Relaxed structures from a DFT study of interstitial C at the coincidence interface of Al-terminated θ-CuAl2(001) with Ti(0001)

They can include metastable forms and reference structures, such as a clean host or a free molecule. Learned potentials proposed many of the starting structures, and made any amorphous part.

A periodic cell (Al60CCu30Ti60), relaxed in r2SCAN with the first 33 atoms held:
151
Lattice="6.0007 6.0007 0 -12.0015 6.0007 0 -1.7239 -0.3663 21.6312" pbc="T T T"
Cu -4.832 5.656 0.276
Al -7.832 8.625 0.277
Al -4.163 10.399 0.41
Al -1.536 2.36 0.466
Ti 0.922 6.165 18.392
Ti -7.492 8.605 18.368
Ti -3.84 4.972 18.502
Ti -0.301 1.353 18.566
Ti -6.139 2.636 18.611
Ti 3.599 5.186 18.623
Ti -8.747 3.722 18.656
Ti -0.957 4.064 18.813
Ti -9.323 6.45 18.86
Ti -4.796 7.582 18.874
Ti 1.766 3.114 19.14
Ti -6.548 5.341 19.232
Ti -2.065 6.854 19.246
Ti -3.009 1.9 19.301
Ti -5.499 10.45 19.293
Cu -2.578 4.207 20.701
Cu 0.561 7.338 20.675
Cu -8.02 9.751 20.707
Al -4.906 3.702 20.839
Cu -11.01 6.674 20.825
Al 1.985 5.353 20.946
Al -6.831 7.6 20.859
Al -1.377 0.163 21.082
Al -0.518 2.738 21.098
Al -9.131 5.097 21.092
Al -7.426 2.849 21.201
Al -4.099 6.186 21.247
Cu -3.94 8.69 21.194
Al -0.828 5.589 21.53
Cu -3.814 7.801 1.308
Cu -6.856 10.844 1.304
Cu -0.976 4.814 1.385
Cu 2.062 7.744 1.382
Cu -10.003 7.772 1.387
Cu -6.711 4.513 1.487
Al -7.87 6.672 2.376
Al -5.964 8.673 2.455
Al 0.065 2.757 2.632
Al -2.973 3.792 2.583
Al 3.055 3.818 2.57
Al 1.108 5.729 2.639
Al -1.928 6.792 2.577
Al 4.136 6.754 2.621
Al -2.809 9.732 2.6
Al -10.798 5.691 2.663
Al -4.869 5.771 2.724
Al 0.059 8.597 2.721
Cu -6.859 10.72 3.723
Cu -3.869 1.751 3.786
Cu -6.899 4.771 3.847
Cu -0.928 4.774 3.764
Cu -9.871 7.74 3.763
Cu -3.933 7.822 3.767
Al 0.068 0.79 4.95
Al -1.826 2.715 4.946
Al 1.146 3.826 4.943
Al -2.993 5.746 4.929
Al 3.063 5.665 4.929
Al -7.859 8.719 4.939
Al -4.833 3.804 4.992
Al -8.917 5.728 4.999
Al -5.967 6.842 5.011
Al 0.059 6.834 4.975
Al -1.862 8.726 5.015
Al -4.841 9.826 4.971
Cu -0.935 4.803 6.133
Cu -6.866 10.737 6.147
Cu -3.856 1.738 6.175
Cu -6.875 4.75 6.242
Cu -9.908 7.767 6.16
Cu -3.919 7.814 6.189
Al -1.774 0.77 7.184
Al -1.871 6.888 7.209
Al 0.042 2.803 7.268
Al 3.135 3.739 7.345
Al -2.994 3.86 7.29
Al 1.218 5.636 7.265
Al -5.831 2.688 7.363
Al -10.844 5.729 7.386
Al -4.892 5.799 7.358
Al -7.845 6.814 7.358
Al -5.932 8.731 7.402
Al -2.871 9.797 7.474
Cu -0.989 4.996 8.53
Cu -3.62 1.654 8.581
Cu -9.981 7.787 8.6
Cu -6.863 10.774 8.632
Cu -6.785 4.649 8.705
Cu -3.867 7.812 8.673
Al -0.396 1.188 9.468
Al -1.437 8.193 9.555
Al 3.049 5.285 9.718
Al -3.4 5.645 9.659
Al -8.859 5.726 9.66
Al -7.869 8.643 9.749
Al -4.769 9.92 9.685
Al -2.133 3.278 9.822
Al 0.717 3.688 9.787
Al 0.639 6.459 9.781
Al -5.914 6.75 9.829
Al -4.942 3.291 9.953
Ti -10.301 7.575 11.316
Ti -3.237 1.375 11.448
Ti -1.386 5.556 11.38
Ti -7.036 4.283 11.489
Ti -3.203 8.087 11.518
Ti -6.578 11.515 11.512
C 3.384 5.409 11.717
Ti -7.812 6.867 11.857
Ti -5.889 8.76 11.884
Ti 1.334 4.993 11.998
Ti -0.747 2.601 12.093
Ti -3.439 3.982 12.114
Ti -9.78 4.795 12.137
Ti -0.028 7.671 12.102
Ti -4.826 6.096 12.362
Ti -8.481 9.419 12.395
Ti 3.707 5.694 13.837
Ti -2.085 6.993 13.923
Ti -5.607 3.441 14.038
Ti -1.009 4.524 14.025
Ti -9.486 6.862 14.009
Ti -3.145 2.273 14.147
Ti -6.869 5.771 14.149
Ti -5.769 10.538 14.069
Ti 1.396 3.333 14.16
Ti -8.335 3.622 14.2
Ti -4.495 8.109 14.167
Ti 1.104 6.125 14.439
Ti -0.132 1.169 14.473
Ti -7.186 8.321 14.55
Ti -3.602 4.924 14.722
Ti -0.309 7.576 16.048
Ti -8.677 9.928 16.101
Ti -9.861 5.043 16.197
Ti -1.459 2.755 16.377
Ti -5.127 6.355 16.378
Ti -3.03 0.593 16.486
Ti -6.686 4.171 16.572
Ti 0.732 4.236 16.642
Ti -1.744 5.433 16.647
Ti -7.752 6.589 16.641
Ti -10.242 7.715 16.608
Ti -4.16 3.008 16.705
Ti -12.517 5.41 16.663
Ti -2.927 7.894 16.693
Ti -5.416 9.002 16.654

A periodic cell (Al60CCu30Ti60), relaxed in r2SCAN with the first 33 atoms held:
151
Lattice="6.0007 6.0007 0 -12.0015 6.0007 0 -1.7239 -0.3663 21.6312" pbc="T T T"
Cu -4.832 5.656 0.276
Al -7.832 8.625 0.277
Al -4.163 10.399 0.41
Al -1.536 2.36 0.466
Ti 0.922 6.165 18.392
Ti -7.492 8.605 18.368
Ti -3.84 4.972 18.502
Ti -0.301 1.353 18.566
Ti -6.139 2.636 18.611
Ti 3.599 5.186 18.623
Ti -8.747 3.722 18.656
Ti -0.957 4.064 18.813
Ti -9.323 6.45 18.86
Ti -4.796 7.582 18.874
Ti 1.766 3.114 19.14
Ti -6.548 5.341 19.232
Ti -2.065 6.854 19.246
Ti -3.009 1.9 19.301
Ti -5.499 10.45 19.293
Cu -2.578 4.207 20.701
Cu 0.561 7.338 20.675
Cu -8.02 9.751 20.707
Al -4.906 3.702 20.839
Cu -11.01 6.674 20.825
Al 1.985 5.353 20.946
Al -6.831 7.6 20.859
Al -1.377 0.163 21.082
Al -0.518 2.738 21.098
Al -9.131 5.097 21.092
Al -7.426 2.849 21.201
Al -4.099 6.186 21.247
Cu -3.94 8.69 21.194
Al -0.828 5.589 21.53
Cu -3.77 7.765 1.329
Cu -6.82 10.799 1.315
Cu -0.876 4.749 1.407
Cu -9.964 7.745 1.384
Cu 2.14 7.667 1.391
Cu -6.69 4.483 1.486
Al -7.805 6.638 2.372
Al -5.892 8.618 2.459
Al 0.118 2.693 2.643
Al -2.89 3.737 2.609
Al 3.125 3.764 2.602
Al -1.857 6.735 2.584
Al 4.207 6.704 2.628
Al -2.771 9.694 2.622
Al -10.758 5.655 2.662
Al -4.776 5.704 2.727
Al 1.177 5.68 2.651
Al 0.13 8.561 2.715
Cu -6.779 10.654 3.737
Cu -3.801 1.694 3.791
Cu -6.813 4.709 3.849
Cu -0.848 4.723 3.796
Cu -9.789 7.67 3.754
Cu -3.83 7.744 3.811
Al 0.146 0.715 4.948
Al -1.745 2.651 4.946
Al 1.251 3.749 4.93
Al 3.152 5.606 4.927
Al -7.753 8.629 4.918
Al -4.737 3.743 5.004
Al -8.826 5.64 4.985
Al -2.864 5.694 5.013
Al -5.854 6.778 5.02
Al 0.141 6.767 5.009
Al -4.757 9.727 4.996
Al -1.759 8.643 5.061
Cu -9.792 7.668 6.139
Cu -3.755 1.688 6.173
Cu -6.77 4.681 6.245
Cu -0.811 4.707 6.167
Cu -6.781 10.649 6.16
Cu -3.768 7.728 6.269
Al -1.708 0.675 7.186
Al 0.155 2.633 7.195
Al -10.691 5.567 7.327
Al 1.344 5.559 7.252
Al -4.742 5.715 7.266
Al -7.712 6.737 7.348
Al -8.76 9.648 7.335
Al -5.769 2.58 7.37
Al -2.838 3.762 7.377
Al -5.786 8.658 7.446
Al -1.787 6.672 7.528
Al -2.728 9.676 7.488
Cu -9.814 7.556 8.546
Cu -3.587 1.581 8.569
Cu -0.708 4.669 8.563
Cu -6.72 10.733 8.641
Cu -6.538 4.645 8.721
Cu -3.736 7.644 8.874
Al -0.385 1.217 9.431
Al 1.266 3.532 9.529
Al 3.175 5.431 9.643
Al -8.656 5.666 9.716
Al 0.516 6.468 9.669
Al -1.481 8.502 9.659
Al -4.649 9.924 9.69
Al -4.124 5.321 9.799
Al -6.056 6.972 9.82
Al -7.971 8.781 9.788
Al -2.134 3.293 9.998
Al -4.915 2.953 10.091
Ti -1.874 5.968 10.916
Ti -10.378 7.492 11.347
Ti -6.588 11.475 11.431
Ti -6.763 4.52 11.501
Ti -3.428 1.125 11.592
Ti -3.265 8.322 11.66
C -1.429 4.192 11.804
Ti 0.591 4.794 11.758
Ti -7.854 7.081 11.926
Ti -6.029 8.938 11.873
Ti -0.13 7.595 12.116
Ti -0.955 2.188 12.178
Ti -3.503 3.975 12.18
Ti -9.674 4.897 12.153
Ti -8.752 9.751 12.195
Ti -4.785 6.287 12.409
Ti -1.155 4.516 13.936
Ti 3.777 5.755 13.912
Ti -2.215 7 13.907
Ti -5.696 3.441 14.009
Ti -5.737 10.664 14.035
Ti 1.354 3.33 14.077
Ti -6.878 5.856 14.144
Ti -9.482 6.903 14.068
Ti -3.262 2.23 14.168
Ti -4.57 8.212 14.197
Ti -8.365 3.67 14.287
Ti 1.128 6.017 14.263
Ti -7.285 8.477 14.463
Ti -0.108 1.227 14.609
Ti -3.691 4.892 14.8
Ti -0.331 7.564 15.983
Ti -8.766 9.971 16.096
Ti -9.894 5.087 16.254
Ti -1.538 2.772 16.397
Ti -5.144 6.386 16.394
Ti 2.919 6.6 16.481
Ti -6.7 4.191 16.567
Ti 0.663 4.244 16.589
Ti -12.566 5.416 16.649
Ti -1.768 5.45 16.648
Ti -7.768 6.644 16.614
Ti -10.252 7.75 16.64
Ti -5.453 9.023 16.644
Ti -4.208 2.996 16.739
Ti -2.938 7.894 16.689

A periodic cell (Al60CCu30Ti60), relaxed in r2SCAN with the first 33 atoms held:
151
Lattice="6.0007 6.0007 0 -12.0015 6.0007 0 -1.7239 -0.3663 21.6312" pbc="T T T"
Cu -4.832 5.656 0.276
Al -7.832 8.625 0.277
Al -4.163 10.399 0.41
Al -1.536 2.36 0.466
Ti 0.922 6.165 18.392
Ti -7.492 8.605 18.368
Ti -3.84 4.972 18.502
Ti -0.301 1.353 18.566
Ti -6.139 2.636 18.611
Ti 3.599 5.186 18.623
Ti -8.747 3.722 18.656
Ti -0.957 4.064 18.813
Ti -9.323 6.45 18.86
Ti -4.796 7.582 18.874
Ti 1.766 3.114 19.14
Ti -6.548 5.341 19.232
Ti -2.065 6.854 19.246
Ti -3.009 1.9 19.301
Ti -5.499 10.45 19.293
Cu -2.578 4.207 20.701
Cu 0.561 7.338 20.675
Cu -8.02 9.751 20.707
Al -4.906 3.702 20.839
Cu -11.01 6.674 20.825
Al 1.985 5.353 20.946
Al -6.831 7.6 20.859
Al -1.377 0.163 21.082
Al -0.518 2.738 21.098
Al -9.131 5.097 21.092
Al -7.426 2.849 21.201
Al -4.099 6.186 21.247
Cu -3.94 8.69 21.194
Al -0.828 5.589 21.53
Cu -3.804 7.818 1.313
Cu -6.833 10.864 1.306
Cu -0.932 4.829 1.385
Cu -9.987 7.799 1.388
Cu 2.071 7.78 1.369
Cu -6.7 4.537 1.48
Al -7.851 6.707 2.369
Al -5.94 8.702 2.475
Al -1.85 0.78 2.613
Al 0.083 2.778 2.638
Al -2.949 3.842 2.561
Al 3.087 3.858 2.573
Al 1.144 5.761 2.636
Al -1.902 6.815 2.563
Al -2.792 9.764 2.599
Al -10.765 5.728 2.664
Al -4.837 5.817 2.724
Al 0.069 8.628 2.707
Cu -6.825 10.775 3.726
Cu -3.845 1.799 3.754
Cu -6.877 4.828 3.824
Cu -0.898 4.817 3.761
Cu -9.83 7.788 3.76
Cu -3.882 7.857 3.784
Al -1.797 2.766 4.922
Al -4.805 3.875 4.941
Al 1.194 3.866 4.936
Al 3.107 5.738 4.939
Al 0.078 6.887 4.949
Al -7.813 8.781 4.941
Al 0.117 0.851 4.954
Al -8.872 5.794 5.004
Al -2.942 5.801 4.96
Al -5.909 6.898 5.022
Al -1.819 8.788 5.025
Al -4.809 9.862 4.973
Cu -3.832 1.823 6.115
Cu -0.875 4.849 6.126
Cu -6.834 10.82 6.14
Cu -6.829 4.849 6.213
Cu -9.838 7.829 6.169
Cu -3.846 7.854 6.214
Al -1.76 0.9 7.231
Al 1.266 5.719 7.216
Al -5.803 2.826 7.3
Al 0.101 2.81 7.264
Al -2.941 3.93 7.267
Al -1.78 6.913 7.306
Al 3.188 3.813 7.378
Al -10.787 5.799 7.366
Al -4.816 5.865 7.428
Al -7.767 6.902 7.397
Al -5.876 8.797 7.402
Al -2.865 9.902 7.421
Cu -3.763 1.858 8.499
Cu -0.894 4.9 8.522
Cu -9.817 7.838 8.632
Cu -6.83 10.875 8.582
Cu -6.779 4.86 8.68
Cu -3.776 7.88 8.69
Al -1.423 8.586 9.45
Al -0.09 1.106 9.505
Al 3.17 5.808 9.528
Al 1.07 3.802 9.593
Al 0.502 6.578 9.64
Al -8.912 5.739 9.667
Al -4.852 9.968 9.695
Al -2.046 3.132 9.752
Al -4.796 3.782 9.814
Al -2.861 5.909 9.861
Al -5.77 6.867 9.871
Al -7.994 9.088 9.996
Ti -3.688 1.626 11.345
Ti -0.705 4.944 11.411
Ti -6.967 4.372 11.498
Ti -10.305 7.854 11.479
Ti -3.169 8.284 11.462
Ti -6.851 11.415 11.503
Ti 1.985 5.033 11.839
C -2.408 6.308 11.803
Ti -7.819 6.918 11.823
Ti -5.843 8.77 11.946
Ti -0.4 7.51 12.016
Ti -1.027 2.214 12.116
Ti -3.293 4.169 12.121
Ti -9.855 4.976 12.123
Ti -4.682 6.2 12.447
Ti -8.288 9.37 12.632
Ti -5.653 3.384 13.862
Ti -2.219 6.789 13.872
Ti 1.398 3.368 14.035
Ti 3.755 5.706 13.984
Ti -3.232 2.183 14.078
Ti -8.329 3.597 14.065
Ti -1.08 4.351 14.111
Ti -6.846 5.767 14.122
Ti -9.408 6.902 14.086
Ti -5.761 10.582 14.077
Ti 1.036 6.064 14.276
Ti -4.485 8.149 14.26
Ti -0.062 1.188 14.528
Ti -7.098 8.306 14.694
Ti -3.698 4.809 14.832
Ti -0.331 7.552 15.962
Ti -8.719 9.9 16.126
Ti -9.845 5.028 16.173
Ti -1.526 2.699 16.392
Ti -5.132 6.37 16.392
Ti -6.692 4.144 16.523
Ti 2.907 6.551 16.469
Ti 0.681 4.214 16.59
Ti -10.238 7.707 16.637
Ti -4.197 2.951 16.715
Ti -12.544 5.408 16.662
Ti -1.757 5.414 16.655
Ti -7.744 6.555 16.67
Ti -2.909 7.892 16.711
Ti -5.385 9.022 16.714

A periodic cell (Al60CCu30Ti60), relaxed in r2SCAN with the first 33 atoms held:
151
Lattice="6.0007 6.0007 0 -12.0015 6.0007 0 -1.7239 -0.3663 21.6312" pbc="T T T"
Cu -4.832 5.656 0.276
Al -7.832 8.625 0.277
Al -4.163 10.399 0.41
Al -1.536 2.36 0.466
Ti 0.922 6.165 18.392
Ti -7.492 8.605 18.368
Ti -3.84 4.972 18.502
Ti -0.301 1.353 18.566
Ti -6.139 2.636 18.611
Ti 3.599 5.186 18.623
Ti -8.747 3.722 18.656
Ti -0.957 4.064 18.813
Ti -9.323 6.45 18.86
Ti -4.796 7.582 18.874
Ti 1.766 3.114 19.14
Ti -6.548 5.341 19.232
Ti -2.065 6.854 19.246
Ti -3.009 1.9 19.301
Ti -5.499 10.45 19.293
Cu -2.578 4.207 20.701
Cu 0.561 7.338 20.675
Cu -8.02 9.751 20.707
Al -4.906 3.702 20.839
Cu -11.01 6.674 20.825
Al 1.985 5.353 20.946
Al -6.831 7.6 20.859
Al -1.377 0.163 21.082
Al -0.518 2.738 21.098
Al -9.131 5.097 21.092
Al -7.426 2.849 21.201
Al -4.099 6.186 21.247
Cu -3.94 8.69 21.194
Al -0.828 5.589 21.53
Cu -3.813 7.814 1.304
Cu -6.85 10.862 1.301
Cu -0.967 4.829 1.383
Cu -9.997 7.793 1.391
Cu 2.053 7.778 1.379
Cu -6.709 4.529 1.488
Al -7.87 6.691 2.374
Al -5.962 8.694 2.452
Al 0.064 2.774 2.632
Al -2.971 3.823 2.575
Al 3.057 3.852 2.565
Al 1.113 5.757 2.638
Al -1.924 6.809 2.568
Al 4.13 6.771 2.616
Al -2.806 9.754 2.594
Al -10.789 5.717 2.661
Al -4.873 5.797 2.722
Al 0.054 8.62 2.723
Cu -6.852 10.75 3.716
Cu -3.866 1.785 3.782
Cu -0.92 4.797 3.76
Cu -9.867 7.775 3.765
Cu -3.928 7.848 3.758
Cu -6.903 4.804 3.851
Al -1.826 2.749 4.949
Al 1.154 3.864 4.942
Al 3.079 5.71 4.934
Al -2.991 5.77 4.91
Al -7.845 8.757 4.932
Al 0.07 0.829 4.951
Al -4.84 3.848 4.988
Al -8.919 5.77 5.009
Al -5.967 6.873 5.009
Al 0.058 6.871 4.962
Al -1.862 8.768 5.008
Al -4.835 9.858 4.961
Cu -0.916 4.843 6.13
Cu -6.849 10.784 6.138
Cu -3.871 1.792 6.164
Cu -9.906 7.821 6.162
Cu -3.919 7.844 6.171
Cu -6.882 4.795 6.254
Al -1.786 0.811 7.21
Al -1.859 6.929 7.15
Al 0.021 2.827 7.274
Al 3.166 3.776 7.316
Al -2.988 3.921 7.265
Al 1.234 5.691 7.255
Al -5.858 2.757 7.375
Al -10.844 5.789 7.388
Al -4.9 5.833 7.374
Al -7.849 6.861 7.378
Al -5.921 8.768 7.39
Al -2.878 9.848 7.479
Cu -0.984 5.064 8.526
Cu -3.667 1.745 8.553
Cu -3.85 7.84 8.625
Cu -9.981 7.877 8.604
Cu -6.826 10.806 8.625
Cu -6.832 4.743 8.732
Al -0.345 1.168 9.506
Al 3.033 5.223 9.634
Al -3.314 5.686 9.644
Al -1.458 8.026 9.555
Al -8.977 5.832 9.658
Al -4.762 9.883 9.715
Al -2.114 3.254 9.764
Al 0.646 3.708 9.797
Al 0.717 6.465 9.79
Al -5.861 6.851 9.841
Al -7.85 8.707 9.778
Al -4.972 3.395 9.945
Ti -1.259 5.495 11.341
Ti -3.07 1.218 11.386
Ti -7.304 4.178 11.406
Ti -10.251 7.763 11.369
Ti -3.288 7.939 11.49
Ti -6.69 11.497 11.525
C -5.386 3.827 11.896
Ti -7.813 6.874 11.882
Ti -5.947 8.816 11.932
Ti -0.755 2.49 12.04
Ti 1.431 5.002 11.97
Ti -3.292 3.885 12.121
Ti 0.08 7.703 12.087
Ti -9.9 4.863 12.156
Ti -5.027 5.886 12.336
Ti -8.426 9.54 12.391
Ti -2.067 6.967 13.878
Ti -5.635 3.489 14.001
Ti -0.988 4.491 14.018
Ti 3.769 5.679 13.988
Ti -9.492 6.872 14.045
Ti -3.148 2.211 14.123
Ti 1.435 3.325 14.102
Ti -4.547 8.034 14.137
Ti -5.778 10.528 14.119
Ti -8.424 3.578 14.173
Ti -6.981 5.772 14.207
Ti 1.134 6.091 14.408
Ti -0.107 1.168 14.478
Ti -7.223 8.329 14.562
Ti -3.563 4.897 14.721
Ti -0.306 7.57 16.018
Ti -8.693 9.927 16.125
Ti -9.858 5.044 16.203
Ti -1.474 2.749 16.369
Ti -5.132 6.325 16.369
Ti -3.037 0.595 16.498
Ti -6.714 4.158 16.578
Ti 0.718 4.229 16.62
Ti -1.734 5.429 16.646
Ti -10.25 7.718 16.622
Ti -5.411 8.98 16.645
Ti -4.173 3.004 16.697
Ti -12.516 5.398 16.687
Ti -7.749 6.593 16.669
Ti -2.929 7.879 16.668

A periodic cell (Al60CCu30Ti60), relaxed in r2SCAN with the first 33 atoms held:
151
Lattice="6.0007 6.0007 0 -12.0015 6.0007 0 -1.7239 -0.3663 21.6312" pbc="T T T"
Cu -4.832 5.656 0.276
Al -7.832 8.625 0.277
Al -4.163 10.399 0.41
Al -1.536 2.36 0.466
Ti 0.922 6.165 18.392
Ti -7.492 8.605 18.368
Ti -3.84 4.972 18.502
Ti -0.301 1.353 18.566
Ti -6.139 2.636 18.611
Ti 3.599 5.186 18.623
Ti -8.747 3.722 18.656
Ti -0.957 4.064 18.813
Ti -9.323 6.45 18.86
Ti -4.796 7.582 18.874
Ti 1.766 3.114 19.14
Ti -6.548 5.341 19.232
Ti -2.065 6.854 19.246
Ti -3.009 1.9 19.301
Ti -5.499 10.45 19.293
Cu -2.578 4.207 20.701
Cu 0.561 7.338 20.675
Cu -8.02 9.751 20.707
Al -4.906 3.702 20.839
Cu -11.01 6.674 20.825
Al 1.985 5.353 20.946
Al -6.831 7.6 20.859
Al -1.377 0.163 21.082
Al -0.518 2.738 21.098
Al -9.131 5.097 21.092
Al -7.426 2.849 21.201
Al -4.099 6.186 21.247
Cu -3.94 8.69 21.194
Al -0.828 5.589 21.53
Cu -3.812 7.79 1.297
Cu -6.853 10.849 1.313
Cu -0.951 4.803 1.387
Cu 2.068 7.731 1.377
Cu -10.011 7.768 1.384
Cu -6.706 4.509 1.47
Al -7.869 6.672 2.355
Al -5.958 8.675 2.434
Al 0.064 2.754 2.644
Al -2.956 3.779 2.579
Al 3.065 3.82 2.581
Al 1.121 5.715 2.644
Al 4.13 6.748 2.634
Al -1.929 6.772 2.564
Al -2.807 9.719 2.577
Al -10.79 5.677 2.676
Al -4.86 5.755 2.714
Al 0.057 8.586 2.691
Cu -3.937 7.807 3.749
Cu -6.855 10.719 3.744
Cu -3.881 1.749 3.774
Cu -6.902 4.772 3.817
Cu -0.927 4.771 3.769
Cu -9.87 7.749 3.751
Al -2.988 5.738 4.931
Al -1.842 8.683 4.945
Al 0.05 0.807 4.951
Al -1.846 2.715 4.951
Al -4.84 3.811 4.964
Al 1.149 3.834 4.967
Al 3.084 5.694 4.977
Al -8.913 5.75 4.973
Al 0.058 6.812 4.966
Al -5.973 6.853 4.994
Al -7.853 8.733 4.954
Al -4.867 9.797 4.978
Cu -3.885 1.751 6.146
Cu -0.939 4.78 6.144
Cu -9.902 7.793 6.139
Cu -6.859 4.769 6.201
Cu -3.93 7.775 6.168
Cu -6.867 10.746 6.185
Al -2.929 9.82 7.12
Al 1.174 5.646 7.249
Al -1.867 6.84 7.233
Al -1.791 0.805 7.31
Al -5.887 2.733 7.339
Al 0.024 2.74 7.296
Al -3.023 3.838 7.298
Al -10.873 5.775 7.274
Al -7.82 6.869 7.317
Al 3.147 3.774 7.352
Al -4.919 5.809 7.384
Al -5.889 8.788 7.593
Cu -3.814 1.709 8.524
Cu -1.03 4.832 8.558
Cu -9.904 7.818 8.575
Cu -6.98 4.721 8.667
Cu -3.819 7.84 8.652
Cu -6.862 10.816 8.697
Al 2.992 5.563 9.539
Al -3.265 5.594 9.61
Al -1.399 8.152 9.559
Al -3.293 10.019 9.687
Al -2.025 2.877 9.756
Al 0.697 3.55 9.778
Al 0.539 6.364 9.779
Al -5.809 6.832 9.85
Al -5.006 3.375 9.935
Al -11.147 6.151 9.872
Al -8.461 6.401 10.003
Al -8.203 9.05 10.004
Ti -5.656 9.511 10.879
Ti -1.302 5.318 11.431
Ti -3.49 1.368 11.454
Ti -7.084 4.424 11.48
Ti 4.92 5.86 11.611
Ti -3.103 8.101 11.582
C -5.14 7.726 11.653
Ti -10.228 7.958 11.696
Ti 1.544 4.895 11.897
Ti -3.417 3.813 12.055
Ti -9.743 5.092 12.121
Ti -7.154 7.379 12.114
Ti -0.154 7.585 12.122
Ti -0.943 2.535 12.24
Ti -4.705 5.848 12.274
Ti -8.226 9.642 12.645
Ti -4.746 8.118 13.841
Ti -5.65 3.381 13.989
Ti -2.182 6.939 13.986
Ti -5.811 10.607 13.957
Ti -0.979 4.509 14.084
Ti 3.811 5.79 14.114
Ti -9.295 6.92 14.114
Ti -3.198 2.205 14.154
Ti 1.504 3.374 14.176
Ti -8.431 3.558 14.164
Ti -6.849 5.708 14.15
Ti 1.124 6.074 14.349
Ti 0.043 1.208 14.508
Ti -3.58 4.828 14.71
Ti -7.208 8.337 14.824
Ti -0.306 7.543 16.015
Ti -9.865 5.066 16.151
Ti -8.7 9.949 16.203
Ti -1.464 2.733 16.339
Ti -5.081 6.375 16.313
Ti -3.055 0.604 16.541
Ti -6.671 4.138 16.533
Ti 0.707 4.239 16.636
Ti -5.357 9.019 16.624
Ti -4.168 2.999 16.702
Ti -12.504 5.409 16.669
Ti -1.755 5.424 16.654
Ti -7.708 6.516 16.732
Ti -10.191 7.719 16.653
Ti -2.912 7.893 16.666

A periodic cell (Al60Cu30Ti60), relaxed in r2SCAN with the first 33 atoms held:
150
Lattice="6.0007 6.0007 0 -12.0015 6.0007 0 -1.7239 -0.3663 21.6312" pbc="T T T"
Cu -4.832 5.656 0.276
Al -7.832 8.625 0.277
Al -4.163 10.399 0.41
Al -1.536 2.36 0.466
Ti 0.922 6.165 18.392
Ti -7.492 8.605 18.368
Ti -3.84 4.972 18.502
Ti -0.301 1.353 18.566
Ti -6.139 2.636 18.611
Ti 3.599 5.186 18.623
Ti -8.747 3.722 18.656
Ti -0.957 4.064 18.813
Ti -9.323 6.45 18.86
Ti -4.796 7.582 18.874
Ti 1.766 3.114 19.14
Ti -6.548 5.341 19.232
Ti -2.065 6.854 19.246
Ti -3.009 1.9 19.301
Ti -5.499 10.45 19.293
Cu -2.578 4.207 20.701
Cu 0.561 7.338 20.675
Cu -8.02 9.751 20.707
Al -4.906 3.702 20.839
Cu -11.01 6.674 20.825
Al 1.985 5.353 20.946
Al -6.831 7.6 20.859
Al -1.377 0.163 21.082
Al -0.518 2.738 21.098
Al -9.131 5.097 21.092
Al -7.426 2.849 21.201
Al -4.099 6.186 21.247
Cu -3.94 8.69 21.194
Al -0.828 5.589 21.53
Cu -3.818 7.77 1.301
Cu -6.866 10.83 1.319
Cu -0.978 4.786 1.39
Cu -10.019 7.746 1.388
Cu 2.083 7.675 1.389
Cu -6.721 4.486 1.472
Al -7.881 6.647 2.358
Al -5.968 8.647 2.436
Al 0.059 2.736 2.647
Al -2.967 3.73 2.596
Al 3.047 3.785 2.596
Al -1.94 6.748 2.581
Al -2.826 9.689 2.586
Al -10.811 5.651 2.683
Al -4.872 5.708 2.718
Al 1.098 5.678 2.65
Al 4.133 6.728 2.653
Al 0.057 8.558 2.686
Cu -6.875 10.68 3.749
Cu -6.921 4.729 3.823
Cu -0.949 4.734 3.778
Cu -9.887 7.707 3.762
Cu 2.103 7.7 3.795
Cu -3.959 7.765 3.751
Al -3.017 5.688 4.936
Al -1.867 8.63 4.949
Al 0.022 0.764 4.964
Al -1.871 2.672 4.968
Al -4.864 3.749 4.987
Al 1.121 3.791 4.982
Al 3.065 5.642 4.993
Al -8.94 5.697 4.978
Al -6 6.801 4.993
Al 0.038 6.763 4.983
Al -7.874 8.686 4.965
Al -4.891 9.75 4.981
Cu -3.906 1.677 6.178
Cu -6.897 4.707 6.204
Cu -0.977 4.735 6.159
Cu -9.929 7.739 6.15
Cu -3.962 7.72 6.177
Cu -6.891 10.695 6.195
Al -2.953 9.749 7.135
Al -0.028 2.682 7.288
Al -3.064 3.763 7.31
Al 1.138 5.576 7.284
Al -10.89 5.708 7.274
Al -7.845 6.812 7.339
Al -1.923 6.788 7.253
Al -1.817 0.705 7.377
Al -5.93 2.645 7.351
Al 3.115 3.728 7.353
Al -4.971 5.749 7.366
Al -5.91 8.742 7.561
Cu -3.802 1.585 8.565
Cu -1.101 4.814 8.574
Cu -9.973 7.77 8.58
Cu -7.013 4.639 8.673
Cu -3.882 7.758 8.7
Cu -6.866 10.743 8.739
Al -3.453 5.5 9.612
Al -1.477 8.075 9.61
Al 2.949 5.33 9.699
Al -3.4 9.927 9.689
Al -2.149 2.933 9.818
Al 0.577 3.492 9.783
Al 0.505 6.325 9.799
Al -5.931 6.8 9.801
Al -8.025 8.8 9.825
Al -5.064 3.228 9.92
Al -11.153 6.047 9.875
Al -8.54 6.275 9.989
Ti -5.716 9.432 11.115
Ti -1.498 5.439 11.419
Ti -3.519 1.329 11.5
Ti -7.058 4.436 11.48
Ti -10.244 7.959 11.62
Ti -1.007 0.004 11.673
Ti -3.178 8.14 11.662
Ti -3.579 3.902 12.044
Ti 1.274 4.859 11.955
Ti -9.725 5.017 12.134
Ti -7.269 7.369 12.071
Ti -0.159 7.582 12.125
Ti -0.976 2.642 12.257
Ti -4.808 6.062 12.307
Ti -8.286 9.777 12.431
Ti -5.794 10.623 13.932
Ti -5.642 3.401 14.003
Ti -2.155 6.994 13.994
Ti -4.644 8.172 13.996
Ti 1.553 3.387 14.148
Ti -0.95 4.562 14.061
Ti 3.819 5.819 14.116
Ti -9.286 6.924 14.081
Ti -3.19 2.254 14.156
Ti -8.394 3.597 14.227
Ti -6.845 5.744 14.152
Ti 1.152 6.101 14.369
Ti 0.059 1.234 14.48
Ti -3.575 4.881 14.668
Ti -7.191 8.386 14.683
Ti -0.299 7.562 16.027
Ti -9.865 5.087 16.162
Ti -8.681 9.959 16.188
Ti -1.445 2.754 16.317
Ti -5.077 6.386 16.323
Ti -3.038 0.627 16.55
Ti -6.665 4.163 16.556
Ti 0.725 4.248 16.628
Ti -1.746 5.43 16.648
Ti -10.188 7.733 16.641
Ti -5.372 9.027 16.625
Ti -4.161 3.024 16.689
Ti -12.506 5.43 16.653
Ti -7.71 6.563 16.682
Ti -2.911 7.897 16.682
